Relaxed surfaces of NiCo8Cu6 (P3m1)

Miller indices refer to the conventional cell with roughly a = 2.5 Å, c = 30.7 Å. A slab's termination, or an adsorbate's site, needn't be the most stable one. Unless it was free, the lattice is the bulk crystal's, which may come from another functional.

A (0001) slab (8 Co, 6 Cu and 1 Ni atoms, net moment 15.5 μB), relaxed in r2SCAN with the first 11 atoms held:
15
Lattice="2.495 0 0 -1.2475 2.1607 0 0 0 42.76" pbc="T T F"
Cu 0 1.44 11.246
Cu 1.247 0.72 13.33
Ni 0 0 15.39
Co 0 1.44 17.386
Co 1.247 0.72 19.396
Co 0 0 21.419
Co 0 1.44 23.442
Co 1.247 0.72 25.465
Co 0 0 27.486
Co 0 1.44 29.514
Co 1.247 0.72 31.505
Cu 1.247 0.72 7.1
Cu 0 0 9.165
Cu 0 0 33.596
Cu 0 1.44 35.66

A (0001) slab with H added as an adsorbate (32 Co, 24 Cu, 1 H and 4 Ni atoms, net moment 61.1 μB), relaxed in r2SCAN with the first 52 atoms held:
61
Lattice="4.9899 0 0 -2.495 4.3214 0 0 0 42.76" pbc="T T F"
Cu 1.247 0.72 5.85
Cu 3.742 0.72 5.85
Cu 0 2.881 5.85
Cu 2.495 2.881 5.85
Cu 0 0 7.915
Cu 2.495 0 7.915
Cu -1.247 2.161 7.915
Cu 1.247 2.161 7.915
Cu 0 1.44 9.996
Cu 2.495 1.44 9.996
Cu -1.247 3.601 9.996
Cu 1.247 3.601 9.996
Cu 1.247 0.72 12.08
Cu 3.742 0.72 12.08
Cu 0 2.881 12.08
Cu 2.495 2.881 12.08
Ni 0 0 14.14
Ni 2.495 0 14.14
Ni -1.247 2.161 14.14
Ni 1.247 2.161 14.14
Co 0 1.44 16.136
Co 2.495 1.44 16.136
Co -1.247 3.601 16.136
Co 1.247 3.601 16.136
Co 1.247 0.72 18.146
Co 3.742 0.72 18.146
Co 0 2.881 18.146
Co 2.495 2.881 18.146
Co 0 0 20.169
Co 2.495 0 20.169
Co -1.247 2.161 20.169
Co 1.247 2.161 20.169
Co 0 1.44 22.192
Co 2.495 1.44 22.192
Co -1.247 3.601 22.192
Co 1.247 3.601 22.192
Co 1.247 0.72 24.215
Co 3.742 0.72 24.215
Co 0 2.881 24.215
Co 2.495 2.881 24.215
Co 0 0 26.236
Co 2.495 0 26.236
Co -1.247 2.161 26.236
Co 1.247 2.161 26.236
Co 0 1.44 28.264
Co 2.495 1.44 28.264
Co -1.247 3.601 28.264
Co 1.247 3.601 28.264
Co 1.247 0.72 30.255
Co 3.742 0.72 30.255
Co 0 2.881 30.255
Co 2.495 2.881 30.255
Cu 0 0 32.325
Cu 2.495 0 32.325
Cu 1.247 2.161 32.325
Cu -1.247 2.161 32.409
Cu 1.247 3.601 34.366
Cu 0.001 1.44 34.461
Cu 2.494 1.44 34.461
Cu -1.247 3.602 34.461
H 1.247 0.72 35.407

A (0001) slab with H added as an adsorbate (32 Co, 24 Cu, 1 H and 4 Ni atoms, net moment 61 μB), relaxed in r2SCAN with the first 52 atoms held:
61
Lattice="4.9899 0 0 -2.495 4.3214 0 0 0 42.76" pbc="T T F"
Cu 0 1.44 5.85
Cu 2.495 1.44 5.85
Cu -1.247 3.601 5.85
Cu 1.247 3.601 5.85
Cu 0 0 7.914
Cu 2.495 0 7.914
Cu -1.247 2.161 7.914
Cu 1.247 2.161 7.914
Co 1.247 0.72 10.005
Co 3.742 0.72 10.005
Co 0 2.881 10.005
Co 2.495 2.881 10.005
Co 0 1.44 11.996
Co 2.495 1.44 11.996
Co -1.247 3.601 11.996
Co 1.247 3.601 11.996
Co 0 0 14.024
Co 2.495 0 14.024
Co -1.247 2.161 14.024
Co 1.247 2.161 14.024
Co 1.247 0.72 16.045
Co 3.742 0.72 16.045
Co 0 2.881 16.045
Co 2.495 2.881 16.045
Co 0 1.44 18.068
Co 2.495 1.44 18.068
Co -1.247 3.601 18.068
Co 1.247 3.601 18.068
Co 0 0 20.091
Co 2.495 0 20.091
Co -1.247 2.161 20.091
Co 1.247 2.161 20.091
Co 1.247 0.72 22.114
Co 3.742 0.72 22.114
Co 0 2.881 22.114
Co 2.495 2.881 22.114
Co 0 1.44 24.124
Co 2.495 1.44 24.124
Co -1.247 3.601 24.124
Co 1.247 3.601 24.124
Ni 0 0 26.12
Ni 2.495 0 26.12
Ni -1.247 2.161 26.12
Ni 1.247 2.161 26.12
Cu 1.247 0.72 28.18
Cu 3.742 0.72 28.18
Cu 0 2.881 28.18
Cu 2.495 2.881 28.18
Cu 0 1.44 30.264
Cu 2.495 1.44 30.264
Cu -1.247 3.601 30.264
Cu 1.247 3.601 30.264
Cu 3.741 2.159 32.322
Cu -0.002 4.32 32.323
Cu 2.493 4.321 32.322
Cu 1.245 2.159 32.411
Cu 3.739 0.718 34.361
Cu 1.244 0.716 34.455
Cu -0.005 2.88 34.455
Cu 2.492 2.879 34.452
H -1.251 3.599 35.395

A (0001) slab with H added as an adsorbate (32 Co, 24 Cu, 1 H and 4 Ni atoms, net moment 61.1 μB), relaxed in r2SCAN with the first 52 atoms held:
61
Lattice="4.9899 0 0 -2.495 4.3214 0 0 0 42.76" pbc="T T F"
Cu 1.247 0.72 5.85
Cu 3.742 0.72 5.85
Cu 0 2.881 5.85
Cu 2.495 2.881 5.85
Cu 0 0 7.915
Cu 2.495 0 7.915
Cu -1.247 2.161 7.915
Cu 1.247 2.161 7.915
Cu 0 1.44 9.996
Cu 2.495 1.44 9.996
Cu -1.247 3.601 9.996
Cu 1.247 3.601 9.996
Cu 1.247 0.72 12.08
Cu 3.742 0.72 12.08
Cu 0 2.881 12.08
Cu 2.495 2.881 12.08
Ni 0 0 14.14
Ni 2.495 0 14.14
Ni -1.247 2.161 14.14
Ni 1.247 2.161 14.14
Co 0 1.44 16.136
Co 2.495 1.44 16.136
Co -1.247 3.601 16.136
Co 1.247 3.601 16.136
Co 1.247 0.72 18.146
Co 3.742 0.72 18.146
Co 0 2.881 18.146
Co 2.495 2.881 18.146
Co 0 0 20.169
Co 2.495 0 20.169
Co -1.247 2.161 20.169
Co 1.247 2.161 20.169
Co 0 1.44 22.192
Co 2.495 1.44 22.192
Co -1.247 3.601 22.192
Co 1.247 3.601 22.192
Co 1.247 0.72 24.215
Co 3.742 0.72 24.215
Co 0 2.881 24.215
Co 2.495 2.881 24.215
Co 0 0 26.236
Co 2.495 0 26.236
Co -1.247 2.161 26.236
Co 1.247 2.161 26.236
Co 0 1.44 28.264
Co 2.495 1.44 28.264
Co -1.247 3.601 28.264
Co 1.247 3.601 28.264
Co 1.247 0.72 30.255
Co 3.742 0.72 30.255
Co 0 2.881 30.255
Co 2.495 2.881 30.255
Cu 0 0 32.301
Cu -1.244 2.163 32.365
Cu 1.244 2.163 32.365
Cu 0 4.317 32.365
Cu 0 1.437 34.442
Cu 2.495 1.44 34.399
Cu -1.25 3.603 34.442
Cu 1.25 3.603 34.442
H 0 0 35.391

A (0001) slab with S added as an adsorbate (32 Co, 24 Cu, 4 Ni and 1 S atoms, net moment 60.8 μB), relaxed in r2SCAN with the first 52 atoms held:
61
Lattice="4.9899 0 0 -2.495 4.3214 0 0 0 42.76" pbc="T T F"
Cu 0 1.44 5.85
Cu 2.495 1.44 5.85
Cu -1.247 3.601 5.85
Cu 1.247 3.601 5.85
Cu 0 0 7.914
Cu 2.495 0 7.914
Cu -1.247 2.161 7.914
Cu 1.247 2.161 7.914
Co 1.247 0.72 10.005
Co 3.742 0.72 10.005
Co 0 2.881 10.005
Co 2.495 2.881 10.005
Co 0 1.44 11.996
Co 2.495 1.44 11.996
Co -1.247 3.601 11.996
Co 1.247 3.601 11.996
Co 0 0 14.024
Co 2.495 0 14.024
Co -1.247 2.161 14.024
Co 1.247 2.161 14.024
Co 1.247 0.72 16.045
Co 3.742 0.72 16.045
Co 0 2.881 16.045
Co 2.495 2.881 16.045
Co 0 1.44 18.068
Co 2.495 1.44 18.068
Co -1.247 3.601 18.068
Co 1.247 3.601 18.068
Co 0 0 20.091
Co 2.495 0 20.091
Co -1.247 2.161 20.091
Co 1.247 2.161 20.091
Co 1.247 0.72 22.114
Co 3.742 0.72 22.114
Co 0 2.881 22.114
Co 2.495 2.881 22.114
Co 0 1.44 24.124
Co 2.495 1.44 24.124
Co -1.247 3.601 24.124
Co 1.247 3.601 24.124
Ni 0 0 26.12
Ni 2.495 0 26.12
Ni -1.247 2.161 26.12
Ni 1.247 2.161 26.12
Cu 1.247 0.72 28.18
Cu 3.742 0.72 28.18
Cu 0 2.881 28.18
Cu 2.495 2.881 28.18
Cu 0 1.44 30.264
Cu 2.495 1.44 30.264
Cu -1.247 3.601 30.264
Cu 1.247 3.601 30.264
Cu -1.248 2.161 32.333
Cu 1.248 2.161 32.333
Cu -2.495 4.321 32.333
Cu 2.495 0 32.386
Cu 1.277 0.703 34.441
Cu 3.713 0.703 34.441
Cu 0 2.915 34.441
Cu 2.495 2.881 34.378
S 0 1.44 36.071

A (0001) slab with S added as an adsorbate (32 Co, 24 Cu, 4 Ni and 1 S atoms, net moment 60.6 μB), relaxed in r2SCAN with the first 52 atoms held:
61
Lattice="4.9899 0 0 -2.495 4.3214 0 0 0 42.76" pbc="T T F"
Cu 1.247 0.72 5.85
Cu 3.742 0.72 5.85
Cu 0 2.881 5.85
Cu 2.495 2.881 5.85
Cu 0 0 7.915
Cu 2.495 0 7.915
Cu -1.247 2.161 7.915
Cu 1.247 2.161 7.915
Cu 0 1.44 9.996
Cu 2.495 1.44 9.996
Cu -1.247 3.601 9.996
Cu 1.247 3.601 9.996
Cu 1.247 0.72 12.08
Cu 3.742 0.72 12.08
Cu 0 2.881 12.08
Cu 2.495 2.881 12.08
Ni 0 0 14.14
Ni 2.495 0 14.14
Ni -1.247 2.161 14.14
Ni 1.247 2.161 14.14
Co 0 1.44 16.136
Co 2.495 1.44 16.136
Co -1.247 3.601 16.136
Co 1.247 3.601 16.136
Co 1.247 0.72 18.146
Co 3.742 0.72 18.146
Co 0 2.881 18.146
Co 2.495 2.881 18.146
Co 0 0 20.169
Co 2.495 0 20.169
Co -1.247 2.161 20.169
Co 1.247 2.161 20.169
Co 0 1.44 22.192
Co 2.495 1.44 22.192
Co -1.247 3.601 22.192
Co 1.247 3.601 22.192
Co 1.247 0.72 24.215
Co 3.742 0.72 24.215
Co 0 2.881 24.215
Co 2.495 2.881 24.215
Co 0 0 26.236
Co 2.495 0 26.236
Co -1.247 2.161 26.236
Co 1.247 2.161 26.236
Co 0 1.44 28.264
Co 2.495 1.44 28.264
Co -1.247 3.601 28.264
Co 1.247 3.601 28.264
Co 1.247 0.72 30.255
Co 3.742 0.72 30.255
Co 0 2.881 30.255
Co 2.495 2.881 30.255
Cu 1.247 2.163 32.34
Cu 0.002 4.32 32.34
Cu 2.493 4.32 32.34
Cu -1.247 2.161 32.394
Cu 1.247 3.601 34.387
Cu -0.03 1.458 34.453
Cu 2.525 1.458 34.453
Cu -1.247 3.566 34.453
S 1.247 0.72 36.084

A (0001) slab with S added as an adsorbate (32 Co, 24 Cu, 4 Ni and 1 S atoms, net moment 60.8 μB), relaxed in r2SCAN with the first 52 atoms held:
61
Lattice="4.9899 0 0 -2.495 4.3214 0 0 0 42.76" pbc="T T F"
Cu 0 1.44 5.85
Cu 2.495 1.44 5.85
Cu -1.247 3.601 5.85
Cu 1.247 3.601 5.85
Cu 0 0 7.914
Cu 2.495 0 7.914
Cu -1.247 2.161 7.914
Cu 1.247 2.161 7.914
Co 1.247 0.72 10.005
Co 3.742 0.72 10.005
Co 0 2.881 10.005
Co 2.495 2.881 10.005
Co 0 1.44 11.996
Co 2.495 1.44 11.996
Co -1.247 3.601 11.996
Co 1.247 3.601 11.996
Co 0 0 14.024
Co 2.495 0 14.024
Co -1.247 2.161 14.024
Co 1.247 2.161 14.024
Co 1.247 0.72 16.045
Co 3.742 0.72 16.045
Co 0 2.881 16.045
Co 2.495 2.881 16.045
Co 0 1.44 18.068
Co 2.495 1.44 18.068
Co -1.247 3.601 18.068
Co 1.247 3.601 18.068
Co 0 0 20.091
Co 2.495 0 20.091
Co -1.247 2.161 20.091
Co 1.247 2.161 20.091
Co 1.247 0.72 22.114
Co 3.742 0.72 22.114
Co 0 2.881 22.114
Co 2.495 2.881 22.114
Co 0 1.44 24.124
Co 2.495 1.44 24.124
Co -1.247 3.601 24.124
Co 1.247 3.601 24.124
Ni 0 0 26.12
Ni 2.495 0 26.12
Ni -1.247 2.161 26.12
Ni 1.247 2.161 26.12
Cu 1.247 0.72 28.18
Cu 3.742 0.72 28.18
Cu 0 2.881 28.18
Cu 2.495 2.881 28.18
Cu 0 1.44 30.264
Cu 2.495 1.44 30.264
Cu -1.247 3.601 30.264
Cu 1.247 3.601 30.264
Cu 0 0 32.311
Cu 2.495 0.005 32.355
Cu 1.252 2.158 32.355
Cu 3.738 2.158 32.355
Cu 1.27 0.733 34.431
Cu 3.72 0.733 34.431
Cu 0 2.881 34.422
Cu 2.495 2.855 34.431
S 0 0 36.076
